Relaxed surfaces of Be4BS4P (R3m)

Miller indices refer to the conventional cell with roughly a = 3.3 Å, c = 41.9 Å. A slab's termination, or an adsorbate's site, needn't be the most stable one. Unless it was free, the lattice is the bulk crystal's, which may come from another functional.

A (11-20) slab (7 B, 28 Be, 7 P and 28 S atoms), relaxed in r2SCAN:
70
Lattice="5.8381 0 0 1.946 14.08 0 0 0 23.7518" pbc="T T F"
S 3.87 10.419 6.634
S 5.778 13.31 6.589
S 5.893 2.051 6.66
S 5.883 7.532 6.786
P 3.919 5.007 6.975
Be 5.558 0.128 7.095
Be 4.136 8.497 7.107
Be 5.595 11.375 7.056
Be 4.208 2.965 7.227
B 5.597 5.794 7.378
Be 0.961 2.77 8.412
S 6.81 10.454 8.427
Be 2.935 11.167 8.362
S 2.916 13.27 8.421
Be 4.883 14.004 8.365
S 2.916 2.02 8.47
S 2.923 7.638 8.513
Be 6.812 8.355 8.452
P 1.023 4.973 8.586
B 2.942 5.636 8.6
S 5.833 13.283 10.142
S 5.848 2.037 10.164
Be 3.889 2.786 10.19
P 3.892 4.992 10.235
B 5.831 5.613 10.242
S 5.849 7.63 10.192
Be 3.899 8.387 10.202
S 3.885 10.478 10.151
Be 5.847 11.201 10.168
Be 1.955 14.015 10.167
S 2.923 2.033 11.876
Be 0.971 2.781 11.876
P 0.988 4.982 11.876
B 2.931 5.613 11.876
S 2.925 7.631 11.876
Be 6.818 8.373 11.876
S 6.812 10.466 11.876
Be 2.93 11.204 11.876
S 2.922 13.285 11.876
Be 4.879 14.016 11.876
P 3.892 4.992 13.517
B 5.831 5.613 13.509
S 5.848 2.037 13.588
Be 3.889 2.786 13.562
S 5.849 7.63 13.559
Be 3.899 8.387 13.55
S 3.885 10.478 13.601
Be 5.847 11.201 13.584
S 5.833 13.283 13.609
Be 1.955 14.015 13.584
P 1.023 4.973 15.166
B 2.942 5.636 15.152
S 2.923 7.638 15.239
S 2.916 2.02 15.281
Be 0.961 2.77 15.34
Be 6.812 8.355 15.3
S 6.81 10.454 15.325
S 2.916 13.27 15.331
Be 2.935 11.167 15.39
Be 4.883 14.004 15.387
B 5.597 5.794 16.374
Be 4.208 2.965 16.525
Be 4.136 8.497 16.645
Be 5.558 0.128 16.657
Be 5.595 11.375 16.696
P 3.919 5.007 16.777
S 5.883 7.532 16.965
S 5.893 2.051 17.092
S 3.87 10.419 17.118
S 5.778 13.31 17.163

A (10-11) slab (4 B, 16 Be, 4 P and 16 S atoms), relaxed in r2SCAN with the first 20 atoms held:
40
Lattice="3.3706 0 0 -1.6853 14.1136 0 0 0 24.0709" pbc="T T F"
S 0 10.585 9.732
Be 0 8.498 9.876
P 0 5.123 10.109
Be 0 2.942 10.26
S 1.685 13.475 10.508
Be 1.685 11.397 10.651
S 1.685 7.823 10.898
B 1.685 5.817 11.037
S 1.685 2.264 11.282
Be 1.685 0.175 11.427
S 1.685 10.786 12.644
Be 1.685 8.699 12.788
P 1.685 5.325 13.022
Be 1.685 3.143 13.172
S 0 13.677 13.42
Be 0 11.598 13.563
S 0 8.024 13.81
B 0 6.019 13.949
S 0 2.466 14.194
Be 0 0.376 14.339
S 1.685 10.369 6.633
Be 1.685 8.557 7.28
P 1.685 4.957 7.375
S 0 13.261 7.433
Be 0 11.218 7.49
Be 1.685 2.946 7.78
S 0 7.629 7.962
B 0 5.647 8.187
S 0 1.99 8.333
Be 1.685 13.911 8.342
S 0 10.965 15.71
Be 0 8.779 15.768
P 0 5.508 15.897
Be 0 3.319 16.149
Be 1.685 11.945 16.139
B 1.685 6.386 16.355
S 1.685 13.915 16.526
S 1.685 8.163 16.807
Be 1.685 0.889 16.895
S 1.685 2.775 17.266

A (11-23) slab (7 B, 28 Be, 7 P and 28 S atoms), relaxed in r2SCAN with the first 26 atoms held:
70
Lattice="5.8381 0 0 -0.973 14.1805 0 0 0 25.1049" pbc="T T F"
S 2.919 12.611 10.503
Be 4.865 13.353 10.592
S 0 1.252 10.841
Be 3.892 1.993 10.93
P 3.892 4.164 11.189
B 0 4.788 11.264
S 0 6.785 11.503
Be 3.892 7.523 11.591
S 3.892 9.6 11.84
Be 0 10.342 11.929
S 0 12.41 12.176
Be 1.946 13.153 12.265
S 2.919 1.052 12.514
Be 0.973 1.793 12.603
P 0.973 3.964 12.863
B 2.919 4.588 12.938
S 2.919 6.584 13.176
Be 0.973 7.323 13.265
S 0.973 9.4 13.513
Be 2.919 10.141 13.602
S 2.919 12.21 13.85
Be 4.865 12.953 13.939
S 0 0.852 14.188
Be 3.892 1.593 14.276
P 3.892 3.764 14.536
B 0 4.388 14.611
S 0.908 10.2 6.624
S 2.869 13.08 6.981
Be 2.547 11.079 7.108
S 0.059 1.685 7.354
Be 4.6 13.886 7.556
Be 4.202 2.51 8.003
P 3.908 4.573 7.99
S 0.014 7.115 8.126
Be 0.043 10.741 8.311
S 3.882 10.016 8.406
B -0.266 5.332 8.491
Be 4.068 8.009 8.464
S -0.01 12.827 8.799
Be 1.96 13.532 8.784
S 2.919 1.435 9.155
Be 0.963 2.177 9.157
P 1.017 4.35 9.572
B 2.925 5.019 9.662
S 2.903 7.007 9.832
Be 0.965 7.779 9.859
S 0.946 9.833 10.137
Be 2.909 10.534 10.198
S 0.013 6.383 14.899
Be 3.902 7.132 14.931
S 3.894 9.193 15.255
Be 0.034 9.878 15.371
S 0.006 11.99 15.583
Be 1.983 12.679 15.699
S 2.915 0.618 15.91
Be 0.944 1.317 16
P 1.036 3.515 16.119
B 2.906 4.225 16.156
S 2.892 6.185 16.527
Be 0.948 6.988 16.695
Be 2.663 9.928 16.709
Be 4.594 12.728 17.006
S 0.92 8.996 17.069
Be 4.178 1.325 17.293
S 2.865 11.802 17.405
B -0.128 4.197 17.461
S 0.051 0.426 17.7
P 3.934 3.418 17.763
Be 4.027 5.451 18.007
S 0.118 5.81 18.319
